Relaxed point defects in Ca3VN3 (Cmcm)

Each is one defect in a periodic cell, named by the atoms that it adds and removes. Nearby atoms may have rearranged, and its site needn't be the most stable one. Unless it was free, the lattice is the bulk crystal's, which may come from another functional.

One Ca vacancy (Ca23N24V8, charge -2), loosely relaxed in r2SCAN:
55
Lattice="-8.4902 0 5.0526 -8.4902 0 -5.0526 0 -10.329 0" pbc="T T T"
Ca -10.292 -6.525 -3.794
Ca -6.69 -6.526 -3.796
N -10.158 -4.004 -3.795
N -6.824 -4.005 -3.796
V -8.491 -3.276 -3.794
N -8.488 -1.5 -3.796
Ca -8.49 -1.034 -1.358
Ca -10.876 -9.109 -1.325
Ca -6.104 -9.107 -1.323
N -10.156 -6.449 -1.278
N -6.823 -6.448 -1.28
Ca -12.736 -6.277 -1.267
Ca -4.245 -6.277 -1.266
Ca -10.309 -3.988 -1.282
Ca -6.673 -3.988 -1.283
N -12.74 -3.836 -1.27
N -4.242 -3.835 -1.271
V -12.737 -2.019 -1.269
V -4.246 -2.018 -1.27
N -11.088 -1.267 -1.293
N -5.893 -1.264 -1.292
Ca -14.595 -9.107 -1.212
Ca -2.387 -9.109 -1.214
V -8.49 -7.189 -1.236
N -14.385 -1.266 -1.246
N -2.597 -1.267 -1.247
N -8.491 -8.979 -1.129
N -10.999 -9.058 1.25
Ca -8.49 -9.183 1.257
N -14.2 -9.071 1.253
N -5.98 -9.059 1.255
N -2.779 -9.074 1.251
V -12.625 -8.287 1.258
V -4.354 -8.29 1.26
N -12.706 -6.457 1.26
N -4.276 -6.46 1.259
Ca -10.275 -6.341 1.259
Ca -6.707 -6.343 1.258
Ca -12.774 -4.063 1.257
Ca -4.207 -4.064 1.257
N -10.13 -3.874 1.258
N -6.852 -3.875 1.256
V -8.491 -3.102 1.257
N -8.492 -1.297 1.254
Ca -10.916 -1.161 1.257
Ca -6.069 -1.162 1.258
Ca -14.629 -1.108 1.258
Ca -2.349 -1.113 1.259
N -8.491 -8.979 3.643
V -8.49 -7.189 3.751
N -10.156 -6.45 3.798
N -6.824 -6.447 3.794
Ca -10.3 -3.987 3.8
Ca -6.682 -3.985 3.799
Ca -8.491 -1.034 3.876

One Ca vacancy (Ca23N24V8, charge -1, atomic moments summing to 0.8 μB), loosely relaxed in r2SCAN:
55
Lattice="-8.4902 0 5.0526 -8.4902 0 -5.0526 0 -10.329 0" pbc="T T T"
Ca -10.322 -6.513 -3.793
Ca -6.66 -6.513 -3.794
N -10.151 -4.031 -3.796
N -6.83 -4.031 -3.798
V -8.491 -3.286 -3.794
N -8.49 -1.509 -3.796
Ca -8.49 -1.055 -1.363
Ca -10.892 -9.124 -1.319
Ca -6.087 -9.124 -1.318
N -10.14 -6.453 -1.284
N -6.84 -6.454 -1.285
Ca -12.736 -6.272 -1.269
Ca -4.244 -6.272 -1.269
Ca -10.303 -3.962 -1.284
Ca -6.679 -3.963 -1.286
N -12.737 -3.839 -1.27
N -4.245 -3.838 -1.27
V -12.735 -2.019 -1.27
V -4.245 -2.019 -1.27
N -11.086 -1.267 -1.294
N -5.894 -1.267 -1.293
Ca -14.577 -9.125 -1.219
Ca -2.403 -9.124 -1.22
V -8.49 -7.197 -1.2
N -14.385 -1.268 -1.244
N -2.596 -1.267 -1.246
N -8.49 -8.973 -1.126
Ca -8.491 -9.242 1.257
N -14.221 -9.049 1.256
N -11.007 -9.049 1.254
N -5.975 -9.05 1.257
N -2.761 -9.049 1.254
V -12.636 -8.28 1.257
V -4.346 -8.281 1.258
N -12.711 -6.447 1.258
N -4.271 -6.447 1.258
Ca -10.308 -6.32 1.259
Ca -6.673 -6.32 1.258
Ca -12.784 -4.037 1.258
Ca -4.198 -4.037 1.258
N -10.134 -3.883 1.257
N -6.848 -3.883 1.254
V -8.491 -3.119 1.258
N -8.49 -1.314 1.255
Ca -10.916 -1.172 1.256
Ca -6.064 -1.172 1.258
Ca -14.632 -1.105 1.258
Ca -2.349 -1.105 1.257
N -8.49 -8.972 3.64
V -8.49 -7.197 3.718
N -10.14 -6.455 3.804
N -6.84 -6.454 3.802
Ca -10.3 -3.962 3.8
Ca -6.681 -3.962 3.799
Ca -8.491 -1.054 3.88

One V vacancy (Ca24N24V7, charge -3), loosely relaxed in r2SCAN:
55
Lattice="-8.4902 0 5.0526 -8.4902 0 -5.0526 0 -10.329 0" pbc="T T T"
Ca -8.491 -9.118 -3.793
Ca -10.375 -6.295 -3.791
Ca -6.611 -6.292 -3.791
N -10.554 -3.985 -3.786
N -6.427 -3.983 -3.785
N -8.49 -0.989 -3.79
Ca -10.317 -3.956 -1.45
Ca -6.665 -3.955 -1.45
Ca -8.491 -1.087 -1.373
Ca -10.913 -9.174 -1.312
Ca -6.068 -9.176 -1.31
N -10.134 -6.435 -1.26
N -6.846 -6.436 -1.262
Ca -12.736 -6.256 -1.261
Ca -4.246 -6.254 -1.261
N -12.738 -3.842 -1.266
N -4.245 -3.841 -1.266
V -12.736 -2.041 -1.267
V -4.245 -2.039 -1.267
N -14.402 -1.302 -1.259
N -11.071 -1.299 -1.278
N -5.91 -1.3 -1.277
N -2.58 -1.298 -1.26
Ca -14.559 -9.177 -1.213
Ca -2.423 -9.173 -1.213
N -8.49 -9 -1.232
V -8.491 -7.187 -1.248
Ca -15.157 -3.954 -1.068
Ca -1.827 -3.955 -1.068
Ca -8.492 -9.227 1.258
N -11.043 -9.099 1.263
N -5.942 -9.1 1.265
N -14.325 -8.997 1.265
N -2.659 -8.995 1.264
V -12.673 -8.301 1.264
V -4.312 -8.3 1.265
N -12.644 -6.499 1.266
N -4.341 -6.498 1.265
Ca -10.265 -6.304 1.262
Ca -6.72 -6.3 1.261
Ca -12.658 -4.035 1.261
Ca -4.323 -4.035 1.261
N -10.105 -3.891 1.268
N -6.876 -3.888 1.259
V -8.492 -3.117 1.267
Ca -14.736 -1.456 1.259
Ca -2.244 -1.457 1.258
N -8.493 -1.295 1.262
Ca -10.918 -1.207 1.258
Ca -6.067 -1.207 1.259
N -8.49 -8.999 3.749
V -8.49 -7.185 3.77
N -10.135 -6.436 3.788
N -6.846 -6.433 3.786
Ca -8.492 -1.084 3.903

One N vacancy (Ca24N23V8, charge +1, atomic moments summing to 1.3 μB), loosely relaxed in r2SCAN:
55
Lattice="-8.4902 0 5.0526 -8.4902 0 -5.0526 0 -10.329 0" pbc="T T T"
Ca -8.548 -9.223 -3.789
Ca -6.639 -6.518 -3.789
Ca -10.308 -6.366 -3.788
N -10.201 -3.859 -3.79
V -8.586 -3.137 -3.791
N -8.484 -1.34 -3.791
Ca -14.55 -9.128 -1.278
Ca -10.927 -9.133 -1.261
Ca -2.436 -9.132 -1.267
N -8.493 -9.016 -1.269
V -8.488 -7.199 -1.274
N -10.128 -6.441 -1.268
N -6.839 -6.435 -1.289
Ca -12.724 -6.285 -1.261
Ca -4.234 -6.285 -1.264
Ca -10.305 -3.974 -1.266
N -4.273 -3.866 -1.291
V -4.265 -2.047 -1.286
N -11.118 -1.281 -1.257
N -5.908 -1.285 -1.283
N -2.628 -1.281 -1.271
Ca -8.492 -1.119 -1.264
Ca -6.061 -9.129 -1.248
Ca -6.696 -3.989 -1.173
N -12.758 -3.866 -1.236
V -12.755 -2.047 -1.24
N -14.398 -1.284 -1.242
Ca -8.492 -9.214 1.263
N -14.377 -8.99 1.264
N -11.074 -9.046 1.263
N -5.89 -9.044 1.263
N -2.598 -9.044 1.262
V -12.707 -8.279 1.263
V -4.244 -8.288 1.263
N -12.718 -6.463 1.263
N -4.246 -6.472 1.264
Ca -10.274 -6.38 1.265
Ca -6.671 -6.394 1.264
Ca -12.544 -4.057 1.263
Ca -4.239 -4.048 1.263
N -10.126 -3.896 1.262
N -6.853 -3.896 1.262
V -8.491 -3.122 1.263
N -8.49 -1.31 1.262
Ca -10.922 -1.169 1.263
Ca -6.061 -1.181 1.264
Ca -2.475 -1.168 1.263
Ca -14.521 -1.058 1.263
Ca -6.691 -3.992 3.697
N -8.491 -9.015 3.796
V -8.487 -7.199 3.803
N -10.127 -6.44 3.8
N -6.838 -6.435 3.816
Ca -10.31 -3.973 3.79
Ca -8.492 -1.119 3.79

One N vacancy (Ca24N23V8, charge +3), loosely relaxed in r2SCAN:
55
Lattice="-8.4902 0 5.0526 -8.4902 0 -5.0526 0 -10.329 0" pbc="T T T"
Ca -8.563 -9.231 -3.786
Ca -6.614 -6.562 -3.79
Ca -10.317 -6.394 -3.785
N -10.206 -3.761 -3.788
V -8.596 -3.164 -3.791
N -8.512 -1.414 -3.793
Ca -14.556 -9.127 -1.281
Ca -10.918 -9.14 -1.261
Ca -2.428 -9.137 -1.268
N -8.49 -9.006 -1.284
V -8.484 -7.186 -1.285
N -10.113 -6.413 -1.278
N -6.836 -6.425 -1.299
Ca -12.713 -6.283 -1.262
Ca -4.226 -6.284 -1.265
N -4.267 -3.863 -1.285
V -4.28 -2.05 -1.287
N -5.931 -1.307 -1.298
N -2.642 -1.296 -1.279
Ca -6.063 -9.133 -1.243
Ca -10.318 -3.96 -1.241
N -12.758 -3.862 -1.248
V -12.773 -2.049 -1.237
N -14.424 -1.305 -1.228
N -11.134 -1.298 -1.249
Ca -8.501 -1.11 -1.247
Ca -6.669 -4.002 -1.126
Ca -8.496 -9.21 1.264
N -14.361 -8.985 1.266
N -11.059 -9.049 1.264
N -5.889 -9.042 1.264
N -2.593 -9.042 1.261
V -12.687 -8.28 1.261
V -4.241 -8.287 1.262
N -12.7 -6.465 1.262
N -4.242 -6.469 1.266
Ca -10.256 -6.384 1.264
Ca -6.669 -6.41 1.262
Ca -12.527 -4.071 1.263
Ca -4.262 -4.057 1.264
N -10.121 -3.893 1.262
N -6.858 -3.894 1.261
V -8.495 -3.122 1.264
N -8.495 -1.317 1.263
Ca -10.924 -1.167 1.264
Ca -6.071 -1.176 1.265
Ca -2.487 -1.165 1.263
Ca -14.509 -1.023 1.263
Ca -6.668 -4.004 3.648
N -8.491 -9 3.817
V -8.486 -7.18 3.817
N -10.117 -6.411 3.806
N -6.837 -6.426 3.818
Ca -10.319 -3.959 3.766
Ca -8.502 -1.107 3.776

One N vacancy (Ca24N23V8, charge -1), loosely relaxed in r2SCAN:
55
Lattice="-8.4902 0 5.0526 -8.4902 0 -5.0526 0 -10.329 0" pbc="T T T"
Ca -8.512 -9.21 -3.782
Ca -6.663 -6.424 -3.785
Ca -10.297 -6.33 -3.786
N -10.263 -3.857 -3.792
V -8.654 -3.087 -3.795
N -8.542 -1.282 -3.798
Ca -14.546 -9.141 -1.268
Ca -10.907 -9.128 -1.263
Ca -6.058 -9.136 -1.262
Ca -2.422 -9.121 -1.269
N -8.481 -9.024 -1.264
V -8.482 -7.204 -1.263
N -10.135 -6.465 -1.255
N -6.817 -6.473 -1.26
Ca -12.73 -6.269 -1.264
Ca -4.243 -6.269 -1.27
Ca -10.273 -3.972 -1.28
Ca -6.696 -3.991 -1.26
N -4.244 -3.858 -1.28
V -4.25 -2.036 -1.271
N -14.375 -1.267 -1.255
N -5.891 -1.268 -1.258
N -2.619 -1.252 -1.275
Ca -8.491 -1.162 -1.277
N -12.726 -3.857 -1.247
V -12.737 -2.038 -1.249
N -11.106 -1.255 -1.244
Ca -8.479 -9.226 1.262
N -5.878 -9.053 1.263
N -14.374 -9.033 1.257
N -11.074 -9.047 1.257
N -2.593 -9.038 1.262
V -12.719 -8.292 1.26
V -4.237 -8.285 1.26
N -12.717 -6.48 1.257
N -4.242 -6.469 1.265
Ca -10.282 -6.378 1.265
Ca -6.666 -6.364 1.268
Ca -12.593 -4.048 1.266
Ca -4.264 -4.035 1.26
N -10.132 -3.91 1.257
N -6.85 -3.889 1.26
V -8.49 -3.128 1.26
N -8.49 -1.305 1.274
Ca -14.584 -1.192 1.268
Ca -10.917 -1.178 1.266
Ca -6.073 -1.2 1.27
Ca -2.478 -1.167 1.267
N -8.486 -9.02 3.793
V -8.482 -7.206 3.791
N -10.137 -6.466 3.796
N -6.826 -6.468 3.79
Ca -10.274 -3.974 3.794
Ca -6.687 -3.979 3.774
Ca -8.506 -1.148 3.803

One N vacancy (Ca24N23V8, charge +2, atomic moments summing to 0.7 μB), loosely relaxed in r2SCAN:
55
Lattice="-8.4902 0 5.0526 -8.4902 0 -5.0526 0 -10.329 0" pbc="T T T"
Ca -8.556 -9.22 -3.789
Ca -6.634 -6.553 -3.79
Ca -10.315 -6.394 -3.788
N -10.193 -3.796 -3.79
V -8.586 -3.152 -3.791
N -8.503 -1.391 -3.79
Ca -14.553 -9.128 -1.28
Ca -10.929 -9.138 -1.261
Ca -2.439 -9.136 -1.267
N -8.494 -9.008 -1.278
V -8.486 -7.187 -1.282
N -10.121 -6.42 -1.276
N -6.837 -6.422 -1.294
Ca -12.717 -6.296 -1.261
Ca -4.227 -6.297 -1.265
Ca -10.322 -3.968 -1.251
N -4.271 -3.872 -1.286
V -4.271 -2.053 -1.29
N -11.121 -1.296 -1.253
N -5.926 -1.307 -1.299
N -2.63 -1.295 -1.271
Ca -8.497 -1.101 -1.254
Ca -6.062 -9.129 -1.247
N -12.758 -3.87 -1.241
V -12.763 -2.052 -1.237
N -14.418 -1.305 -1.226
Ca -6.669 -4.001 -1.13
Ca -8.497 -9.204 1.263
N -14.373 -8.985 1.264
N -11.069 -9.043 1.263
N -5.892 -9.042 1.263
N -2.595 -9.043 1.261
V -12.7 -8.274 1.264
V -4.244 -8.291 1.263
N -12.714 -6.457 1.263
N -4.245 -6.472 1.264
Ca -10.267 -6.381 1.265
Ca -6.672 -6.41 1.264
Ca -12.533 -4.061 1.263
Ca -4.249 -4.056 1.264
N -10.117 -3.888 1.261
N -6.852 -3.895 1.263
V -8.489 -3.119 1.259
N -8.49 -1.314 1.261
Ca -10.925 -1.162 1.264
Ca -6.059 -1.173 1.264
Ca -2.489 -1.165 1.264
Ca -14.496 -1.025 1.263
Ca -6.666 -4.004 3.659
N -8.494 -9.008 3.808
V -8.486 -7.187 3.809
N -10.121 -6.42 3.808
N -6.836 -6.424 3.82
Ca -10.326 -3.969 3.774
Ca -8.496 -1.102 3.78

One interstitial Ca atom (Ca25N24V8, charge +2), loosely relaxed in r2SCAN:
57
Lattice="-8.4902 0 5.0526 -8.4902 0 -5.0526 0 -10.329 0" pbc="T T T"
Ca -8.46 -9.245 -3.807
Ca -10.316 -6.433 -3.813
Ca -6.726 -6.327 -3.787
N -10.234 -3.989 -3.779
N -6.946 -3.894 -3.786
V -8.628 -3.208 -3.767
Ca -6.331 -1.542 -3.657
N -8.622 -1.383 -3.733
Ca -14.653 -8.999 -1.358
Ca -10.814 -9 -1.357
Ca -6.044 -9.183 -1.277
Ca -2.442 -9.17 -1.281
N -8.446 -9.043 -1.284
V -8.445 -7.22 -1.273
N -10.115 -6.518 -1.267
N -6.817 -6.453 -1.277
Ca -12.738 -6.321 -1.294
Ca -10.276 -4.092 -1.258
N -12.729 -3.954 -1.299
N -4.243 -3.849 -1.313
V -12.732 -2.165 -1.34
V -4.242 -2.049 -1.343
N -5.901 -1.324 -1.276
N -2.587 -1.314 -1.276
Ca -4.249 -6.282 -1.249
Ca -6.676 -4.021 -1.245
Ca -8.561 -1.146 -1.222
N -14.306 -1.293 -1.102
N -11.164 -1.28 -1.105
Ca -12.739 -0.192 0.44
Ca -8.503 -9.246 1.243
V -4.246 -8.362 1.246
Ca -6.665 -6.416 1.241
Ca -4.24 -4.126 1.22
Ca -12.725 -4.03 1.228
Ca -5.999 -1.194 1.244
Ca -2.49 -1.182 1.241
N -5.906 -9.092 1.261
N -2.583 -9.084 1.259
N -14.325 -8.988 1.264
N -11.15 -8.988 1.263
V -12.737 -8.098 1.287
N -4.247 -6.559 1.253
N -12.737 -6.33 1.263
Ca -10.259 -6.342 1.267
N -6.742 -3.973 1.273
N -10.036 -3.902 1.268
V -8.357 -3.208 1.285
N -8.359 -1.383 1.32
Ca -10.648 -1.535 1.396
N -8.527 -9.044 3.769
V -8.533 -7.221 3.779
N -10.166 -6.464 3.776
N -6.866 -6.51 3.783
Ca -6.694 -4.077 3.796
Ca -10.301 -4.032 3.807
Ca -8.431 -1.146 3.833

One interstitial Ca atom (Ca25N24V8, charge +1, atomic moments summing to 0.4 μB), loosely relaxed in r2SCAN:
57
Lattice="-8.4902 0 5.0526 -8.4902 0 -5.0526 0 -10.329 0" pbc="T T T"
Ca -8.458 -9.25 -3.804
Ca -10.323 -6.43 -3.81
Ca -6.709 -6.342 -3.789
N -10.216 -3.991 -3.783
N -6.933 -3.899 -3.792
V -8.611 -3.205 -3.768
Ca -6.302 -1.516 -3.662
N -8.611 -1.378 -3.737
Ca -14.633 -9.02 -1.352
Ca -10.834 -9.019 -1.352
Ca -6.042 -9.186 -1.285
Ca -2.443 -9.18 -1.288
N -8.457 -9.046 -1.279
V -8.446 -7.224 -1.272
N -10.112 -6.512 -1.266
N -6.821 -6.447 -1.272
Ca -12.735 -6.328 -1.278
Ca -4.246 -6.285 -1.254
Ca -10.297 -4.083 -1.257
N -12.734 -3.954 -1.307
N -4.242 -3.855 -1.296
V -12.733 -2.157 -1.346
V -4.244 -2.049 -1.317
N -5.912 -1.334 -1.268
N -2.577 -1.33 -1.271
Ca -6.668 -4.012 -1.247
Ca -8.556 -1.151 -1.221
N -14.316 -1.28 -1.132
N -11.153 -1.273 -1.129
Ca -12.736 -0.181 0.435
Ca -8.513 -9.251 1.247
V -4.247 -8.354 1.247
Ca -6.66 -6.421 1.242
N -12.738 -6.34 1.239
Ca -4.241 -4.095 1.23
Ca -12.731 -4.022 1.238
Ca -5.988 -1.2 1.247
Ca -2.502 -1.193 1.243
N -5.908 -9.083 1.257
N -2.584 -9.079 1.256
N -14.358 -8.995 1.279
N -11.117 -8.986 1.275
V -12.737 -8.128 1.291
N -4.247 -6.547 1.254
Ca -10.275 -6.35 1.265
N -6.76 -3.983 1.267
N -10.045 -3.903 1.263
V -8.369 -3.205 1.284
N -8.369 -1.379 1.317
Ca -10.677 -1.516 1.389
N -8.518 -9.045 3.77
V -8.528 -7.224 3.78
N -10.157 -6.455 3.781
N -6.865 -6.506 3.783
Ca -6.682 -4.072 3.793
Ca -10.307 -4.02 3.807
Ca -8.431 -1.15 3.834

One interstitial V atom (Ca24N24V9, charge +1, atomic moments summing to 3.2 μB), loosely relaxed in r2SCAN:
57
Lattice="-8.4902 0 5.0526 -8.4902 0 -5.0526 0 -10.329 0" pbc="T T T"
Ca -8.454 -9.225 -3.831
Ca -10.307 -6.376 -3.81
Ca -6.7 -6.28 -3.794
N -10.176 -3.918 -3.76
N -6.886 -3.853 -3.79
V -8.556 -3.138 -3.763
Ca -6.179 -1.353 -3.673
N -8.567 -1.321 -3.736
Ca -10.801 -8.986 -1.376
Ca -6.015 -9.182 -1.261
Ca -2.473 -9.179 -1.261
N -8.413 -9.018 -1.312
V -8.424 -7.201 -1.287
N -10.094 -6.485 -1.259
N -6.805 -6.419 -1.289
Ca -12.736 -6.32 -1.253
Ca -4.244 -6.279 -1.252
Ca -10.28 -4.058 -1.255
N -12.736 -3.936 -1.26
N -4.245 -3.855 -1.269
V -12.736 -2.125 -1.311
Ca -6.674 -3.96 -1.238
V -4.245 -2.049 -1.246
N -5.908 -1.315 -1.228
N -2.583 -1.313 -1.229
Ca -8.526 -1.112 -1.217
N -14.281 -1.185 -1.125
N -11.195 -1.183 -1.129
V -12.735 -0.006 0.003
N -14.276 -9.157 1.133
N -11.189 -9.154 1.129
Ca -8.528 -9.224 1.221
N -5.907 -9.025 1.232
N -2.583 -9.023 1.231
V -4.245 -8.288 1.249
Ca -6.673 -6.376 1.24
V -12.734 -8.216 1.314
N -4.245 -6.482 1.273
N -12.735 -6.404 1.264
Ca -10.278 -6.28 1.26
Ca -4.246 -4.058 1.256
Ca -12.734 -4.02 1.257
N -10.097 -3.853 1.264
N -6.807 -3.918 1.29
V -8.427 -3.137 1.289
N -8.414 -1.32 1.314
Ca -6.016 -1.16 1.265
Ca -2.474 -1.157 1.265
Ca -10.802 -1.351 1.38
N -8.565 -9.019 3.742
Ca -6.177 -8.988 3.677
V -8.553 -7.202 3.766
N -6.884 -6.485 3.792
N -10.172 -6.42 3.766
Ca -6.702 -4.057 3.796
Ca -10.308 -3.96 3.816
Ca -8.452 -1.114 3.835

One interstitial V atom (Ca24N24V9, charge +3), relaxed in r2SCAN:
57
Lattice="-8.4902 0 5.0526 -8.4902 0 -5.0526 0 -10.329 0" pbc="T T T"
Ca -8.452 -9.228 -3.844
Ca -10.301 -6.369 -3.827
Ca -6.715 -6.248 -3.8
N -6.891 -3.842 -3.792
V -8.571 -3.139 -3.755
N -10.196 -3.907 -3.739
N -8.575 -1.322 -3.728
Ca -6.214 -1.416 -3.601
Ca -10.765 -8.922 -1.449
Ca -6.032 -9.199 -1.266
Ca -2.458 -9.197 -1.267
N -8.404 -9.019 -1.32
V -8.413 -7.201 -1.295
N -10.091 -6.495 -1.258
N -6.787 -6.433 -1.312
Ca -12.736 -6.28 -1.264
Ca -4.246 -6.268 -1.277
Ca -10.264 -4.088 -1.251
N -4.244 -3.847 -1.274
Ca -6.678 -3.971 -1.223
N -12.734 -3.856 -1.209
V -12.734 -2.034 -1.228
V -4.244 -2.05 -1.197
N -5.899 -1.316 -1.207
N -2.589 -1.315 -1.207
Ca -8.528 -1.11 -1.204
N -14.211 -0.993 -1.098
N -11.259 -0.991 -1.1
V -12.735 -0.002 0.003
N -14.211 -9.345 1.108
N -11.26 -9.346 1.107
Ca -8.526 -9.228 1.208
N -5.898 -9.025 1.212
N -2.59 -9.023 1.212
V -12.735 -8.302 1.233
V -4.244 -8.289 1.199
N -12.734 -6.48 1.21
Ca -6.677 -6.368 1.224
N -4.244 -6.492 1.276
Ca -10.263 -6.249 1.255
Ca -12.736 -4.057 1.267
Ca -4.246 -4.07 1.281
N -6.787 -3.907 1.312
N -10.092 -3.843 1.263
V -8.413 -3.139 1.298
N -8.406 -1.322 1.325
Ca -6.034 -1.142 1.27
Ca -2.456 -1.14 1.27
Ca -10.766 -1.416 1.453
Ca -6.215 -8.923 3.604
N -8.576 -9.018 3.732
N -10.195 -6.432 3.743
V -8.569 -7.201 3.758
N -6.89 -6.495 3.792
Ca -6.715 -4.089 3.801
Ca -10.302 -3.971 3.832
Ca -8.451 -1.109 3.849

One interstitial V atom (Ca24N24V9, charge +5), loosely relaxed in r2SCAN:
57
Lattice="-8.4902 0 5.0526 -8.4902 0 -5.0526 0 -10.329 0" pbc="T T T"
N -8.228 -1.093 -4.022
V -8.411 -3.015 -3.868
Ca -6.723 -6.273 -3.779
Ca -10.297 -6.205 -3.777
N -6.842 -3.85 -3.766
N -10.034 -3.734 -3.803
Ca -8.858 -8.993 -3.556
Ca -5.82 -1.606 -3.442
Ca -6.1 -9.15 -1.269
Ca -2.473 -9.13 -1.259
N -6.83 -6.465 -1.309
N -10.131 -6.392 -1.293
Ca -4.311 -6.301 -1.274
Ca -12.603 -6.179 -1.285
Ca -10.289 -3.899 -1.267
N -4.229 -3.878 -1.278
N -11.148 -1.292 -1.292
N -2.652 -1.225 -1.292
Ca -10.95 -9.11 -1.226
N -8.532 -8.993 -1.194
V -8.494 -7.162 -1.232
Ca -6.695 -4.014 -1.221
N -12.774 -3.717 -1.23
V -4.233 -2.067 -1.162
V -12.786 -1.936 -1.202
N -5.892 -1.332 -1.151
Ca -8.459 -1.099 -1.229
N -14.527 -0.99 -1.076
V -15.573 0 -0.004
N -14.531 -9.338 1.072
N -5.892 -8.997 1.147
Ca -8.459 -9.228 1.228
V -12.79 -8.391 1.195
V -4.233 -8.261 1.157
N -12.776 -6.609 1.226
Ca -6.695 -6.31 1.216
V -8.494 -3.165 1.23
N -8.534 -1.334 1.192
Ca -10.952 -1.217 1.221
N -2.649 -9.1 1.287
N -11.152 -9.035 1.286
Ca -10.29 -6.43 1.267
N -4.229 -6.45 1.275
Ca -12.604 -4.147 1.282
Ca -4.309 -4.026 1.27
N -10.131 -3.936 1.293
N -6.829 -3.861 1.304
Ca -6.101 -1.179 1.265
Ca -2.473 -1.196 1.254
Ca -5.818 -8.719 3.438
Ca -8.863 -1.336 3.554
N -10.034 -6.594 3.802
N -6.843 -6.478 3.759
Ca -10.298 -4.126 3.777
Ca -6.722 -4.053 3.774
V -8.411 -7.314 3.865
N -8.225 -9.237 4.012

One interstitial V atom (Ca24N24V9, charge -1), loosely relaxed in r2SCAN:
57
Lattice="-8.4902 0 5.0526 -8.4902 0 -5.0526 0 -10.329 0" pbc="T T T"
Ca -8.495 -9.237 -3.838
Ca -10.314 -6.371 -3.82
Ca -6.689 -6.281 -3.787
N -6.875 -3.876 -3.79
V -8.546 -3.14 -3.766
N -8.589 -1.316 -3.781
N -10.173 -3.924 -3.746
Ca -6.191 -1.378 -3.634
Ca -10.822 -8.975 -1.385
Ca -6.012 -9.193 -1.28
Ca -2.484 -9.187 -1.279
N -8.414 -9.02 -1.312
V -8.439 -7.198 -1.292
N -10.109 -6.472 -1.252
N -6.816 -6.409 -1.292
Ca -4.247 -6.282 -1.266
Ca -10.291 -4.051 -1.253
V -12.736 -2.063 -1.275
Ca -12.729 -6.302 -1.24
N -12.735 -3.915 -1.185
Ca -6.671 -3.943 -1.231
N -4.244 -3.857 -1.247
V -4.245 -2.05 -1.207
N -5.916 -1.321 -1.228
N -2.575 -1.316 -1.23
N -11.205 -1.058 -1.179
Ca -8.53 -1.11 -1.22
N -14.262 -1.047 -1.181
V -12.737 -0.059 0.018
N -14.251 -9.29 1.115
N -11.215 -9.287 1.113
Ca -8.488 -9.24 1.207
N -5.911 -9.016 1.207
N -2.581 -9.013 1.205
V -4.245 -8.274 1.221
Ca -6.667 -6.372 1.227
V -12.733 -8.288 1.28
N -4.246 -6.465 1.283
N -12.738 -6.444 1.263
Ca -10.295 -6.284 1.263
Ca -12.737 -4.029 1.263
Ca -4.247 -4.035 1.292
N -10.105 -3.874 1.269
N -6.806 -3.93 1.304
V -8.431 -3.144 1.285
N -8.395 -1.323 1.292
Ca -6.005 -1.156 1.301
Ca -2.486 -1.15 1.297
Ca -10.794 -1.375 1.417
N -8.565 -9.007 3.735
Ca -6.152 -8.97 3.661
V -8.544 -7.194 3.761
N -6.872 -6.473 3.799
N -10.165 -6.406 3.763
Ca -6.69 -4.052 3.8
Ca -10.307 -3.941 3.826
Ca -8.442 -1.093 3.835

One interstitial V atom (Ca24N24V9, charge -3), loosely relaxed in r2SCAN:
57
Lattice="-8.4902 0 5.0526 -8.4902 0 -5.0526 0 -10.329 0" pbc="T T T"
Ca -8.492 -9.223 -3.803
Ca -6.654 -6.391 -3.806
Ca -10.308 -6.339 -3.803
N -10.211 -3.913 -3.792
N -6.973 -3.949 -3.795
V -8.579 -3.144 -3.796
N -8.596 -1.314 -3.802
V -4.244 -2.007 -1.422
N -14.442 -1.286 -1.353
N -11.027 -1.279 -1.353
Ca -14.545 -9.184 -1.25
Ca -10.92 -9.176 -1.252
Ca -6.052 -9.185 -1.289
Ca -2.432 -9.174 -1.29
N -8.485 -9.025 -1.276
V -8.49 -7.206 -1.277
N -10.131 -6.446 -1.283
N -6.851 -6.443 -1.27
Ca -12.738 -6.26 -1.271
Ca -4.247 -6.259 -1.279
N -12.732 -3.899 -1.321
Ca -6.63 -3.935 -1.304
Ca -8.499 -1.124 -1.273
Ca -10.345 -3.943 -1.234
N -4.241 -3.897 -1.225
N -5.95 -1.288 -1.202
N -2.542 -1.277 -1.202
V -12.733 -2.007 -1.132
Ca -8.483 -9.223 1.25
Ca -10.329 -6.398 1.25
Ca -6.674 -6.327 1.247
Ca -12.73 -4.069 1.247
V -12.735 -1.933 1.244
Ca -14.744 -1.202 1.25
Ca -10.728 -1.194 1.247
Ca -2.47 -1.187 1.247
N -14.481 -8.957 1.259
N -10.989 -8.951 1.258
N -5.883 -9.041 1.254
N -2.606 -9.034 1.252
V -12.736 -8.367 1.255
V -4.247 -8.28 1.254
N -12.737 -6.558 1.259
N -4.247 -6.467 1.252
N -10 -3.959 1.258
Ca -4.24 -4.031 1.253
N -6.762 -3.903 1.259
V -8.4 -3.145 1.257
N -8.385 -1.314 1.253
Ca -6.019 -1.194 1.252
Ca -10.342 -3.94 3.75
N -8.488 -9.024 3.776
V -8.486 -7.206 3.775
N -10.128 -6.447 3.786
N -6.848 -6.439 3.767
Ca -6.629 -3.931 3.818
Ca -8.49 -1.124 3.779
